Relaxed structures: Fm-3m Pt(100) on Fm-3m Pd(100)

1 cell of Pt(100) on 1 of Pd(100), with [01-1] along [011]; the film is strained by −1.0% and −1.0% in the plane and +1.6% along its normal. The learned potential PET-MAD placed the film on the substrate, for up to three pairs of terminations. DFT then relaxed up to 6 Å on each side of the interface, with the rest of the substrate held and the rest of the film rigid, and the same atoms of each slab alone.

The interface (Pd6Pt6), relaxed in r2SCAN+rVV10:
12
Lattice="2.7557 0 0 0 2.7557 0 0 0 34.56" pbc="T T F"
Pd 1.38 1.379 6.529
Pd 0.001 0 8.449
Pd 1.379 1.379 10.38
Pd 0.001 2.755 12.309
Pd 1.379 1.376 14.241
Pd 0 2.748 16.178
Pt 1.38 1.359 18.133
Pt 0.006 2.723 20.117
Pt 1.39 1.331 22.11
Pt 0.017 2.703 24.099
Pt 1.395 1.325 26.09
Pt 0.017 2.705 28.031

The slab of Fm-3m Pd(100) alone (Pd6), relaxed in r2SCAN+rVV10:
6
Lattice="2.7557 0 0 0 2.7557 0 0 0 23.04" pbc="T T F"
Pd 1.38 1.379 6.704
Pd 0.001 0 8.623
Pd 1.379 1.379 10.555
Pd 0 0.001 12.485
Pd 1.379 1.378 14.416
Pd 0.002 0.002 16.336

The strained slab of Fm-3m Pt(100) alone (Pt6), relaxed in r2SCAN+rVV10:
6
Lattice="2.7557 0 0 0 2.7557 0 0 0 23.04" pbc="T T F"
Pt 1.392 1.325 6.592
Pt 0.015 2.703 8.549
Pt 1.393 1.325 10.529
Pt 0.017 2.703 12.511
Pt 1.395 1.325 14.502
Pt 0.017 2.705 16.443
